Relaxed surfaces of Ag7Se4O16 (Pm)

Miller indices refer to the conventional cell with roughly a = 10.1 Å, b = 7.0 Å, c = 5.5 Å, beta = 90.5°. A slab's termination, or an adsorbate's site, needn't be the most stable one. Unless it was free, the lattice is the bulk crystal's, which may come from another functional.

A (010) slab (28 Ag, 64 O and 16 Se atoms, net moment 3.3 μB), relaxed in r2SCAN with the first 66 atoms held:
108
Lattice="9.9901 0 0 -0.1664 11.0419 0 0 0 28.7061" pbc="T T F"
O 6.191 0.777 10.34
O 6.108 6.298 10.34
O 1.081 1.943 10.363
O 0.998 7.464 10.363
Ag 4.923 2.743 10.803
Ag 0.02 5.518 10.788
Ag 4.84 8.264 10.803
Ag -0.063 11.039 10.788
O 8.743 3.701 11.212
O 3.571 4.588 11.212
O 8.66 9.222 11.212
O 3.488 10.109 11.212
Ag 6.365 0.07 12.574
O 8.531 1.341 12.574
O 3.813 1.383 12.574
Se 8.176 2.944 12.574
O 6.512 3.155 12.574
O 1.401 5.39 12.574
Se 3.076 5.393 12.574
Ag 6.282 5.591 12.574
O 3.729 6.904 12.574
O 8.448 6.862 12.574
Se 8.093 8.465 12.574
O 6.429 8.676 12.574
O 1.318 10.911 12.574
Se 2.993 10.914 12.574
O 8.743 3.701 13.937
O 3.571 4.588 13.936
O 8.66 9.222 13.937
O 3.488 10.109 13.936
Ag 4.923 2.743 14.346
Ag 4.84 8.264 14.346
Ag 0.02 5.518 14.36
Ag -0.063 11.039 14.36
O 6.191 0.777 14.808
O 1.081 1.943 14.785
O 6.108 6.298 14.808
O 0.998 7.464 14.785
Se 6.839 0.055 16.147
O 8.5 0.336 16.147
O 3.375 2.352 16.147
Se 1.717 2.613 16.147
Ag 8.608 2.776 16.147
O 6.44 3.954 16.147
O 1.388 4.238 16.147
Ag 3.518 5.463 16.147
Se 6.756 5.576 16.147
O 8.417 5.857 16.147
O 3.291 7.873 16.147
Se 1.634 8.134 16.147
Ag 8.524 8.297 16.147
O 6.357 9.475 16.147
O 1.305 9.759 16.147
Ag 3.434 10.984 16.147
O 6.191 0.777 17.486
O 1.081 1.943 17.509
O 6.108 6.298 17.486
O 0.998 7.464 17.509
Ag 4.923 2.743 17.948
Ag 0.02 5.518 17.934
Ag 4.84 8.264 17.948
Ag -0.063 11.039 17.934
O 8.743 3.701 18.357
O 3.571 4.588 18.358
O 8.66 9.222 18.357
O 3.488 10.109 18.358
O 5.221 5.953 7.804
O 0.134 7.629 7.788
O 5.082 0.497 7.913
O 0.048 2.115 7.875
O 7.684 0.606 8.069
O 2.651 1.983 8.129
Ag 4.555 2.978 8.074
Ag 9.434 10.695 8.089
O 7.924 5.904 8.406
O 2.836 7.719 8.408
Ag 3.246 5.422 8.811
Ag 8.18 8.253 8.842
Se 6.349 0.032 8.868
Se 1.288 2.594 8.866
Ag 8.265 2.898 8.936
Se 6.398 5.578 8.883
Se 1.299 8.054 8.861
O 1.197 9.757 8.941
Ag 3.124 10.79 8.948
O 1.337 4.244 8.966
O 6.298 3.889 9.084
O 6.241 9.432 9.066
O 6.339 3.633 19.524
O 8.499 6.828 19.636
O 1.596 0.247 19.67
O 8.011 1.467 19.708
Se 7.921 3.092 19.678
Se 3.031 10.967 19.72
O 4.201 1.23 19.797
Se 8.227 8.49 19.795
Ag 6.101 10.925 19.781
Se 3.149 4.99 19.913
Ag 6.481 5.938 19.908
O 1.911 6.122 19.901
O 6.535 8.598 19.863
O 4.405 5.947 20.553
Ag 0.188 5.081 20.7
Ag 3.752 7.984 20.66
O 2.76 3.745 20.844
O 3.387 10.004 21.032
O 8.498 3.811 21.051
O 8.951 9.134 21.064

A (010) slab (28 Ag, 64 O and 16 Se atoms, net moment 3.2 μB), relaxed in r2SCAN with the first 84 atoms held:
108
Lattice="9.9901 0 0 -0.1664 11.0419 0 0 0 28.7061" pbc="T T F"
O 0.134 7.629 6.538
O 0.048 2.115 6.625
O 5.221 5.953 6.554
O 5.082 0.497 6.663
O 7.684 0.606 6.819
Ag 4.555 2.978 6.824
Ag 9.434 10.695 6.839
O 2.651 1.983 6.879
O 7.924 5.904 7.156
O 2.836 7.719 7.158
Se 6.349 0.032 7.618
Se 1.288 2.594 7.616
Ag 3.246 5.422 7.561
Se 6.398 5.578 7.633
Se 1.299 8.054 7.611
Ag 8.18 8.253 7.592
Ag 8.265 2.898 7.686
O 1.337 4.244 7.716
O 1.197 9.757 7.691
Ag 3.124 10.79 7.698
O 6.298 3.889 7.834
O 6.241 9.432 7.816
O 6.191 0.777 9.09
O 1.081 1.943 9.113
O 6.108 6.298 9.09
O 0.998 7.464 9.113
Ag 0.02 5.518 9.538
Ag -0.063 11.039 9.538
Ag 4.923 2.743 9.553
Ag 4.84 8.264 9.553
O 8.743 3.701 9.962
O 3.571 4.588 9.962
O 8.66 9.222 9.962
O 3.488 10.109 9.962
Ag 6.365 0.07 11.324
O 8.531 1.341 11.324
O 3.813 1.383 11.324
Se 8.176 2.944 11.324
O 6.512 3.155 11.324
O 1.401 5.39 11.324
Se 3.076 5.393 11.324
Ag 6.282 5.591 11.324
O 3.729 6.904 11.324
O 8.448 6.862 11.324
Se 8.093 8.465 11.324
O 6.429 8.676 11.324
O 1.318 10.911 11.324
Se 2.993 10.914 11.324
O 8.743 3.701 12.687
O 3.571 4.588 12.686
O 8.66 9.222 12.687
O 3.488 10.109 12.686
Ag 4.923 2.743 13.096
Ag 0.02 5.518 13.11
Ag 4.84 8.264 13.096
Ag -0.063 11.039 13.11
O 1.081 1.943 13.535
O 0.998 7.464 13.535
O 6.191 0.777 13.558
O 6.108 6.298 13.558
Se 6.839 0.055 14.897
O 8.5 0.336 14.897
O 3.375 2.352 14.897
Se 1.717 2.613 14.897
Ag 8.608 2.776 14.897
O 6.44 3.954 14.897
O 1.388 4.238 14.897
Ag 3.518 5.463 14.897
Se 6.756 5.576 14.897
O 8.417 5.857 14.897
O 3.291 7.873 14.897
Se 1.634 8.134 14.897
Ag 8.524 8.297 14.897
O 6.357 9.475 14.897
O 1.305 9.759 14.897
Ag 3.434 10.984 14.897
O 6.191 0.777 16.236
O 6.108 6.298 16.236
O 1.081 1.943 16.259
O 0.998 7.464 16.259
Ag 4.923 2.743 16.698
Ag 0.02 5.518 16.684
Ag 4.84 8.264 16.698
Ag -0.063 11.039 16.684
O 8.694 9.266 16.981
O 3.35 9.935 16.978
O 8.816 3.65 17.051
O 3.616 4.6 17.136
O 6.418 3.448 18.268
O 8.511 6.93 18.338
O 1.563 0.11 18.393
O 4.152 1.1 18.386
O 8.206 1.388 18.41
Se 8.024 3.009 18.38
Se 8.197 8.575 18.443
Se 3.001 10.823 18.361
O 6.516 8.729 18.459
Ag 6.301 0.023 18.583
Ag 6.588 5.82 18.62
Se 3.218 4.953 18.71
O 1.996 6.108 18.727
Ag 0.26 5.044 19.416
O 4.499 5.844 19.376
Ag 3.883 7.891 19.419
O 2.801 3.677 19.587
O 8.585 3.768 19.741
O 8.885 9.303 19.689
O 3.415 9.901 19.679

A (010) slab (28 Ag, 64 O and 16 Se atoms, net moment 3.3 μB), relaxed in r2SCAN with the first 82 atoms held:
108
Lattice="9.9901 0 0 -0.1664 11.0419 0 0 0 28.7061" pbc="T T F"
O 8.498 3.811 6.405
O 8.951 9.134 6.392
O 3.387 10.004 6.424
O 2.76 3.745 6.612
Ag 0.188 5.081 6.756
Ag 3.752 7.984 6.796
O 4.405 5.947 6.904
Se 3.149 4.99 7.543
Ag 6.481 5.938 7.548
O 1.911 6.122 7.555
O 6.535 8.598 7.593
O 4.201 1.23 7.659
O 8.011 1.467 7.748
Se 8.227 8.49 7.661
Ag 6.101 10.925 7.675
Se 3.031 10.967 7.736
O 1.596 0.247 7.786
Se 7.921 3.092 7.778
O 8.499 6.828 7.82
O 6.339 3.633 7.932
O 8.743 3.701 9.099
O 3.571 4.588 9.099
O 8.66 9.222 9.099
O 3.488 10.109 9.099
Ag 4.923 2.743 9.508
Ag 0.02 5.518 9.522
Ag 4.84 8.264 9.508
Ag -0.063 11.039 9.522
O 1.081 1.943 9.947
O 0.998 7.464 9.947
O 6.191 0.777 9.97
O 6.108 6.298 9.97
Se 6.839 0.055 11.309
O 8.5 0.336 11.309
O 3.375 2.352 11.309
Se 1.717 2.613 11.309
Ag 8.608 2.776 11.309
O 6.44 3.954 11.309
O 1.388 4.238 11.309
Ag 3.518 5.463 11.309
Se 6.756 5.576 11.309
O 8.417 5.857 11.309
O 3.291 7.873 11.309
Se 1.634 8.134 11.309
Ag 8.524 8.297 11.309
O 6.357 9.475 11.309
O 1.305 9.759 11.309
Ag 3.434 10.984 11.309
O 6.191 0.777 12.648
O 6.108 6.298 12.648
O 1.081 1.943 12.671
O 0.998 7.464 12.671
Ag 4.923 2.743 13.11
Ag 0.02 5.518 13.096
Ag 4.84 8.264 13.11
Ag -0.063 11.039 13.096
O 8.743 3.701 13.52
O 3.571 4.588 13.52
O 8.66 9.222 13.52
O 3.488 10.109 13.52
Ag 6.365 0.07 14.882
O 8.531 1.341 14.882
O 3.813 1.383 14.882
Se 8.176 2.944 14.882
O 6.512 3.155 14.882
O 1.401 5.39 14.882
Se 3.076 5.393 14.882
Ag 6.282 5.591 14.882
O 3.729 6.904 14.882
O 8.448 6.862 14.882
Se 8.093 8.465 14.882
O 6.429 8.676 14.882
O 1.318 10.911 14.882
Se 2.993 10.914 14.882
O 8.743 3.701 16.244
O 3.571 4.588 16.244
O 8.66 9.222 16.244
O 3.488 10.109 16.244
Ag 4.923 2.743 16.654
Ag 0.02 5.518 16.668
Ag 4.84 8.264 16.654
Ag -0.063 11.039 16.668
O 5.973 6.286 17.045
O 6.46 0.907 17.146
O 1.062 7.398 17.184
O 1.626 1.565 17.574
O 6.307 3.884 18.331
O 6.221 9.493 18.331
O 1.33 4.153 18.435
Ag 8.313 2.861 18.468
Se 6.389 5.581 18.487
Ag 3.072 10.864 18.507
Se 6.396 0.089 18.586
Ag 3.226 5.463 18.574
Ag 8.138 8.312 18.629
O 1.192 9.732 18.553
Se 1.272 8.033 18.688
O 7.949 5.929 18.83
Se 1.419 2.565 18.881
O 2.766 7.673 19.243
O 5.055 0.582 19.418
Ag 4.569 3.06 19.407
Ag 9.439 10.714 19.379
O 7.662 0.559 19.546
O 5.279 5.972 19.622
O 0.03 2.107 19.661
O 0.038 7.655 19.703
O 2.651 2.309 19.961

A (010) slab with OH added as an adsorbate (28 Ag, 1 H, 65 O and 16 Se atoms, net moment 2.4 μB), relaxed in r2SCAN with the first 84 atoms held:
110
Lattice="9.9901 0 0 -0.1664 11.0419 0 0 0 28.7061" pbc="T T F"
O 0.134 7.629 6.538
O 0.048 2.115 6.625
O 5.221 5.953 6.554
O 5.082 0.497 6.663
O 7.684 0.606 6.819
Ag 4.555 2.978 6.824
Ag 9.434 10.695 6.839
O 2.651 1.983 6.879
O 7.924 5.904 7.156
O 2.836 7.719 7.158
Se 6.349 0.032 7.618
Se 1.288 2.594 7.616
Ag 3.246 5.422 7.561
Se 6.398 5.578 7.633
Se 1.299 8.054 7.611
Ag 8.18 8.253 7.592
Ag 8.265 2.898 7.686
O 1.337 4.244 7.716
O 1.197 9.757 7.691
Ag 3.124 10.79 7.698
O 6.298 3.889 7.834
O 6.241 9.432 7.816
O 6.191 0.777 9.09
O 1.081 1.943 9.113
O 6.108 6.298 9.09
O 0.998 7.464 9.113
Ag 0.02 5.518 9.538
Ag -0.063 11.039 9.538
Ag 4.923 2.743 9.553
Ag 4.84 8.264 9.553
O 8.743 3.701 9.962
O 3.571 4.588 9.962
O 8.66 9.222 9.962
O 3.488 10.109 9.962
Ag 6.365 0.07 11.324
O 8.531 1.341 11.324
O 3.813 1.383 11.324
Se 8.176 2.944 11.324
O 6.512 3.155 11.324
O 1.401 5.39 11.324
Se 3.076 5.393 11.324
Ag 6.282 5.591 11.324
O 3.729 6.904 11.324
O 8.448 6.862 11.324
Se 8.093 8.465 11.324
O 6.429 8.676 11.324
O 1.318 10.911 11.324
Se 2.993 10.914 11.324
O 8.743 3.701 12.687
O 3.571 4.588 12.686
O 8.66 9.222 12.687
O 3.488 10.109 12.686
Ag 4.923 2.743 13.096
Ag 0.02 5.518 13.11
Ag 4.84 8.264 13.096
Ag -0.063 11.039 13.11
O 1.081 1.943 13.535
O 0.998 7.464 13.535
O 6.191 0.777 13.558
O 6.108 6.298 13.558
Se 6.839 0.055 14.897
O 8.5 0.336 14.897
O 3.375 2.352 14.897
Se 1.717 2.613 14.897
Ag 8.608 2.776 14.897
O 6.44 3.954 14.897
O 1.388 4.238 14.897
Ag 3.518 5.463 14.897
Se 6.756 5.576 14.897
O 8.417 5.857 14.897
O 3.291 7.873 14.897
Se 1.634 8.134 14.897
Ag 8.524 8.297 14.897
O 6.357 9.475 14.897
O 1.305 9.759 14.897
Ag 3.434 10.984 14.897
O 6.191 0.777 16.236
O 6.108 6.298 16.236
O 1.081 1.943 16.259
O 0.998 7.464 16.259
Ag 4.923 2.743 16.698
Ag 0.02 5.518 16.684
Ag 4.84 8.264 16.698
Ag -0.063 11.039 16.684
O 8.77 3.716 17.015
O 8.669 9.234 17.045
O 3.31 9.964 17.01
O 3.389 4.5 17.068
O 6.229 9.33 18.232
Se 8.25 3.031 18.438
Se 7.816 8.861 18.437
O 1.504 0.071 18.464
O 8.512 1.414 18.48
O 6.589 3.237 18.512
Ag 6.34 5.503 18.533
Se 2.915 10.694 18.452
Se 3.386 5.107 18.596
O 4.167 6.637 18.593
O 7.839 7.196 18.576
Ag 6.327 0.595 18.723
O 4.094 0.913 18.749
O 1.833 5.689 18.987
Ag 2.39 7.7 19.296
O 8.954 3.839 19.693
O 4.047 4.142 19.688
Ag 9.461 5.936 19.655
O 3.183 9.557 19.666
O 8.454 9.602 19.723
O 0.495 7.783 19.967
H -0.002 8.628 19.986

A (010) slab (28 Ag, 64 O and 16 Se atoms, net moment 3.2 μB), relaxed in r2SCAN with the first 84 atoms held:
108
Lattice="9.9901 0 0 -0.1664 11.0419 0 0 0 28.7061" pbc="T T F"
O 0.134 7.629 6.538
O 0.048 2.115 6.625
O 5.221 5.953 6.554
O 5.082 0.497 6.663
O 7.684 0.606 6.819
Ag 4.555 2.978 6.824
Ag 9.434 10.695 6.839
O 2.651 1.983 6.879
O 7.924 5.904 7.156
O 2.836 7.719 7.158
Se 6.349 0.032 7.618
Se 1.288 2.594 7.616
Ag 3.246 5.422 7.561
Se 6.398 5.578 7.633
Se 1.299 8.054 7.611
Ag 8.18 8.253 7.592
Ag 8.265 2.898 7.686
O 1.337 4.244 7.716
O 1.197 9.757 7.691
Ag 3.124 10.79 7.698
O 6.298 3.889 7.834
O 6.241 9.432 7.816
O 6.191 0.777 9.09
O 1.081 1.943 9.113
O 6.108 6.298 9.09
O 0.998 7.464 9.113
Ag 0.02 5.518 9.538
Ag -0.063 11.039 9.538
Ag 4.923 2.743 9.553
Ag 4.84 8.264 9.553
O 8.743 3.701 9.962
O 3.571 4.588 9.962
O 8.66 9.222 9.962
O 3.488 10.109 9.962
Ag 6.365 0.07 11.324
O 8.531 1.341 11.324
O 3.813 1.383 11.324
Se 8.176 2.944 11.324
O 6.512 3.155 11.324
O 1.401 5.39 11.324
Se 3.076 5.393 11.324
Ag 6.282 5.591 11.324
O 3.729 6.904 11.324
O 8.448 6.862 11.324
Se 8.093 8.465 11.324
O 6.429 8.676 11.324
O 1.318 10.911 11.324
Se 2.993 10.914 11.324
O 8.743 3.701 12.687
O 3.571 4.588 12.686
O 8.66 9.222 12.687
O 3.488 10.109 12.686
Ag 4.923 2.743 13.096
Ag 0.02 5.518 13.11
Ag 4.84 8.264 13.096
Ag -0.063 11.039 13.11
O 1.081 1.943 13.535
O 0.998 7.464 13.535
O 6.191 0.777 13.558
O 6.108 6.298 13.558
Se 6.839 0.055 14.897
O 8.5 0.336 14.897
O 3.375 2.352 14.897
Se 1.717 2.613 14.897
Ag 8.608 2.776 14.897
O 6.44 3.954 14.897
O 1.388 4.238 14.897
Ag 3.518 5.463 14.897
Se 6.756 5.576 14.897
O 8.417 5.857 14.897
O 3.291 7.873 14.897
Se 1.634 8.134 14.897
Ag 8.524 8.297 14.897
O 6.357 9.475 14.897
O 1.305 9.759 14.897
Ag 3.434 10.984 14.897
O 6.191 0.777 16.236
O 6.108 6.298 16.236
O 1.081 1.943 16.259
O 0.998 7.464 16.259
Ag 4.923 2.743 16.698
Ag 0.02 5.518 16.684
Ag 4.84 8.264 16.698
Ag -0.063 11.039 16.684
O 8.716 9.229 17.039
O 3.395 9.974 16.959
O 8.812 3.615 17.093
O 3.508 4.554 17.082
O 6.366 3.625 18.218
O 1.715 0.331 18.346
O 8.623 6.775 18.26
O 7.996 1.393 18.373
Se 7.914 3.02 18.376
Se 3.092 10.848 18.368
O 4.398 0.992 18.484
Se 8.667 8.429 18.514
Ag 6.195 10.717 18.495
Se 3.385 5.178 18.613
O 1.842 5.919 18.706
Ag 6.525 6.044 18.658
O 4.35 6.543 18.75
Ag 2.181 8.033 19.124
O 7.202 8.818 19.185
Ag 0.278 4.719 19.447
O -0.019 8.811 19.413
O 3.344 9.774 19.609
O 8.488 3.665 19.791
O 3.551 4.096 19.777

A (010) slab with O2H added as an adsorbate (28 Ag, 1 H, 66 O and 16 Se atoms, net moment 4.3 μB), relaxed in r2SCAN with the first 84 atoms held:
111
Lattice="9.9901 0 0 -0.1664 11.0419 0 0 0 28.7061" pbc="T T F"
O 0.134 7.629 6.538
O 0.048 2.115 6.625
O 5.221 5.953 6.554
O 5.082 0.497 6.663
O 7.684 0.606 6.819
Ag 4.555 2.978 6.824
Ag 9.434 10.695 6.839
O 2.651 1.983 6.879
O 7.924 5.904 7.156
O 2.836 7.719 7.158
Se 6.349 0.032 7.618
Se 1.288 2.594 7.616
Ag 3.246 5.422 7.561
Se 6.398 5.578 7.633
Se 1.299 8.054 7.611
Ag 8.18 8.253 7.592
Ag 8.265 2.898 7.686
O 1.337 4.244 7.716
O 1.197 9.757 7.691
Ag 3.124 10.79 7.698
O 6.298 3.889 7.834
O 6.241 9.432 7.816
O 6.191 0.777 9.09
O 1.081 1.943 9.113
O 6.108 6.298 9.09
O 0.998 7.464 9.113
Ag 0.02 5.518 9.538
Ag -0.063 11.039 9.538
Ag 4.923 2.743 9.553
Ag 4.84 8.264 9.553
O 8.743 3.701 9.962
O 3.571 4.588 9.962
O 8.66 9.222 9.962
O 3.488 10.109 9.962
Ag 6.365 0.07 11.324
O 8.531 1.341 11.324
O 3.813 1.383 11.324
Se 8.176 2.944 11.324
O 6.512 3.155 11.324
O 1.401 5.39 11.324
Se 3.076 5.393 11.324
Ag 6.282 5.591 11.324
O 3.729 6.904 11.324
O 8.448 6.862 11.324
Se 8.093 8.465 11.324
O 6.429 8.676 11.324
O 1.318 10.911 11.324
Se 2.993 10.914 11.324
O 8.743 3.701 12.687
O 3.571 4.588 12.686
O 8.66 9.222 12.687
O 3.488 10.109 12.686
Ag 4.923 2.743 13.096
Ag 0.02 5.518 13.11
Ag 4.84 8.264 13.096
Ag -0.063 11.039 13.11
O 1.081 1.943 13.535
O 0.998 7.464 13.535
O 6.191 0.777 13.558
O 6.108 6.298 13.558
Se 6.839 0.055 14.897
O 8.5 0.336 14.897
O 3.375 2.352 14.897
Se 1.717 2.613 14.897
Ag 8.608 2.776 14.897
O 6.44 3.954 14.897
O 1.388 4.238 14.897
Ag 3.518 5.463 14.897
Se 6.756 5.576 14.897
O 8.417 5.857 14.897
O 3.291 7.873 14.897
Se 1.634 8.134 14.897
Ag 8.524 8.297 14.897
O 6.357 9.475 14.897
O 1.305 9.759 14.897
Ag 3.434 10.984 14.897
O 6.191 0.777 16.236
O 6.108 6.298 16.236
O 1.081 1.943 16.259
O 0.998 7.464 16.259
Ag 4.923 2.743 16.698
Ag 0.02 5.518 16.684
Ag 4.84 8.264 16.698
Ag -0.063 11.039 16.684
O 3.354 9.892 17.012
O 8.78 3.64 17.06
O 3.691 4.61 17.122
O 8.631 9.236 17.101
O 3.99 1.105 18.386
O 8.334 1.288 18.374
Se 8.084 2.906 18.393
O 6.454 3.241 18.368
Se 3.011 10.725 18.422
Ag 6.665 5.658 18.547
Ag 6.233 0.14 18.589
O 8.562 6.949 18.6
Se 8.348 8.58 18.586
O 1.37 10.853 18.554
Se 3.249 4.964 18.686
O 2.023 6.103 18.651
O 6.866 8.992 19.138
H 0.232 9.763 19.216
Ag 0.342 4.939 19.421
O 4.545 5.78 19.403
O 2.778 3.686 19.542
Ag 4.104 7.856 19.457
O 9.513 9.226 19.679
O 3.61 9.867 19.715
O 8.677 3.641 19.755
O 1.726 7.483 21.501
O 0.879 6.625 21.562

A (010) slab with O2H added as an adsorbate (28 Ag, 1 H, 66 O and 16 Se atoms, net moment 4.5 μB), relaxed in r2SCAN with the first 82 atoms held:
111
Lattice="9.9901 0 0 -0.1664 11.0419 0 0 0 28.7061" pbc="T T F"
O 8.498 3.811 6.405
O 8.951 9.134 6.392
O 3.387 10.004 6.424
O 2.76 3.745 6.612
Ag 0.188 5.081 6.756
Ag 3.752 7.984 6.796
O 4.405 5.947 6.904
Se 3.149 4.99 7.543
Ag 6.481 5.938 7.548
O 1.911 6.122 7.555
O 6.535 8.598 7.593
O 4.201 1.23 7.659
O 8.011 1.467 7.748
Se 8.227 8.49 7.661
Ag 6.101 10.925 7.675
Se 3.031 10.967 7.736
O 1.596 0.247 7.786
Se 7.921 3.092 7.778
O 8.499 6.828 7.82
O 6.339 3.633 7.932
O 8.743 3.701 9.099
O 3.571 4.588 9.099
O 8.66 9.222 9.099
O 3.488 10.109 9.099
Ag 4.923 2.743 9.508
Ag 0.02 5.518 9.522
Ag 4.84 8.264 9.508
Ag -0.063 11.039 9.522
O 1.081 1.943 9.947
O 0.998 7.464 9.947
O 6.191 0.777 9.97
O 6.108 6.298 9.97
Se 6.839 0.055 11.309
O 8.5 0.336 11.309
O 3.375 2.352 11.309
Se 1.717 2.613 11.309
Ag 8.608 2.776 11.309
O 6.44 3.954 11.309
O 1.388 4.238 11.309
Ag 3.518 5.463 11.309
Se 6.756 5.576 11.309
O 8.417 5.857 11.309
O 3.291 7.873 11.309
Se 1.634 8.134 11.309
Ag 8.524 8.297 11.309
O 6.357 9.475 11.309
O 1.305 9.759 11.309
Ag 3.434 10.984 11.309
O 6.191 0.777 12.648
O 6.108 6.298 12.648
O 1.081 1.943 12.671
O 0.998 7.464 12.671
Ag 4.923 2.743 13.11
Ag 0.02 5.518 13.096
Ag 4.84 8.264 13.11
Ag -0.063 11.039 13.096
O 8.743 3.701 13.52
O 3.571 4.588 13.52
O 8.66 9.222 13.52
O 3.488 10.109 13.52
Ag 6.365 0.07 14.882
O 8.531 1.341 14.882
O 3.813 1.383 14.882
Se 8.176 2.944 14.882
O 6.512 3.155 14.882
O 1.401 5.39 14.882
Se 3.076 5.393 14.882
Ag 6.282 5.591 14.882
O 3.729 6.904 14.882
O 8.448 6.862 14.882
Se 8.093 8.465 14.882
O 6.429 8.676 14.882
O 1.318 10.911 14.882
Se 2.993 10.914 14.882
O 8.743 3.701 16.244
O 3.571 4.588 16.244
O 8.66 9.222 16.244
O 3.488 10.109 16.244
Ag 4.923 2.743 16.654
Ag 0.02 5.518 16.668
Ag 4.84 8.264 16.654
Ag -0.063 11.039 16.668
O 6.111 0.761 17.03
O 6.095 6.26 17.085
O 1.623 1.464 17.695
O 0.414 7.45 17.762
O 3.087 7.525 18.155
O 6.451 3.834 18.323
O 6.338 9.381 18.253
Ag 3.505 0.013 18.406
Ag 8.513 2.829 18.427
Ag 8.351 8.26 18.379
Se 6.392 11.027 18.429
Se 6.487 5.528 18.519
O 1.427 4.052 18.566
Ag 3.359 5.221 18.712
O 8.113 0.452 18.753
Se 1.634 7.961 18.781
O 8.022 5.917 18.929
O 1.518 9.622 18.885
Se 1.521 2.468 19.013
Ag 4.79 2.865 19.438
O 5.505 0.48 19.601
O 5.345 5.857 19.65
O 0.16 2.057 19.876
Ag 9.807 10.798 19.934
O 2.818 2.157 20
O 1.435 7.275 20.257
O 8.819 8.92 20.611
H 0.283 7.775 21.025
O 9.497 8.245 21.543

A (010) slab with O2H added as an adsorbate (28 Ag, 1 H, 66 O and 16 Se atoms, net moment 2.1 μB), relaxed in r2SCAN with the first 84 atoms held:
111
Lattice="9.9901 0 0 -0.1664 11.0419 0 0 0 28.7061" pbc="T T F"
O 0.134 7.629 6.538
O 0.048 2.115 6.625
O 5.221 5.953 6.554
O 5.082 0.497 6.663
O 7.684 0.606 6.819
Ag 4.555 2.978 6.824
Ag 9.434 10.695 6.839
O 2.651 1.983 6.879
O 7.924 5.904 7.156
O 2.836 7.719 7.158
Se 6.349 0.032 7.618
Se 1.288 2.594 7.616
Ag 3.246 5.422 7.561
Se 6.398 5.578 7.633
Se 1.299 8.054 7.611
Ag 8.18 8.253 7.592
Ag 8.265 2.898 7.686
O 1.337 4.244 7.716
O 1.197 9.757 7.691
Ag 3.124 10.79 7.698
O 6.298 3.889 7.834
O 6.241 9.432 7.816
O 6.191 0.777 9.09
O 1.081 1.943 9.113
O 6.108 6.298 9.09
O 0.998 7.464 9.113
Ag 0.02 5.518 9.538
Ag -0.063 11.039 9.538
Ag 4.923 2.743 9.553
Ag 4.84 8.264 9.553
O 8.743 3.701 9.962
O 3.571 4.588 9.962
O 8.66 9.222 9.962
O 3.488 10.109 9.962
Ag 6.365 0.07 11.324
O 8.531 1.341 11.324
O 3.813 1.383 11.324
Se 8.176 2.944 11.324
O 6.512 3.155 11.324
O 1.401 5.39 11.324
Se 3.076 5.393 11.324
Ag 6.282 5.591 11.324
O 3.729 6.904 11.324
O 8.448 6.862 11.324
Se 8.093 8.465 11.324
O 6.429 8.676 11.324
O 1.318 10.911 11.324
Se 2.993 10.914 11.324
O 8.743 3.701 12.687
O 3.571 4.588 12.686
O 8.66 9.222 12.687
O 3.488 10.109 12.686
Ag 4.923 2.743 13.096
Ag 0.02 5.518 13.11
Ag 4.84 8.264 13.096
Ag -0.063 11.039 13.11
O 1.081 1.943 13.535
O 0.998 7.464 13.535
O 6.191 0.777 13.558
O 6.108 6.298 13.558
Se 6.839 0.055 14.897
O 8.5 0.336 14.897
O 3.375 2.352 14.897
Se 1.717 2.613 14.897
Ag 8.608 2.776 14.897
O 6.44 3.954 14.897
O 1.388 4.238 14.897
Ag 3.518 5.463 14.897
Se 6.756 5.576 14.897
O 8.417 5.857 14.897
O 3.291 7.873 14.897
Se 1.634 8.134 14.897
Ag 8.524 8.297 14.897
O 6.357 9.475 14.897
O 1.305 9.759 14.897
Ag 3.434 10.984 14.897
O 6.191 0.777 16.236
O 6.108 6.298 16.236
O 1.081 1.943 16.259
O 0.998 7.464 16.259
Ag 4.923 2.743 16.698
Ag 0.02 5.518 16.684
Ag 4.84 8.264 16.698
Ag -0.063 11.039 16.684
O 3.339 9.885 17.012
O 8.786 3.639 17.053
O 3.686 4.626 17.135
O 8.642 9.23 17.077
O 8.389 1.247 18.317
O 3.932 1.12 18.355
Se 8.133 2.863 18.385
O 6.501 3.18 18.404
Se 2.979 10.727 18.413
Ag 6.735 5.586 18.507
O 1.336 10.83 18.548
Ag 6.208 0.21 18.589
O 8.581 6.954 18.588
Se 8.309 8.574 18.551
Se 3.314 4.984 18.716
O 2.055 6.092 18.742
O 6.791 8.95 19.026
H 0.151 9.772 19.239
Ag 0.409 4.858 19.385
O 4.621 5.844 19.356
Ag 4.146 7.902 19.453
O 2.931 3.698 19.6
O 8.768 3.557 19.75
O 9.389 9.291 19.689
O 3.59 9.895 19.716
O 6.408 0.565 20.963
O 7.428 0.201 21.509
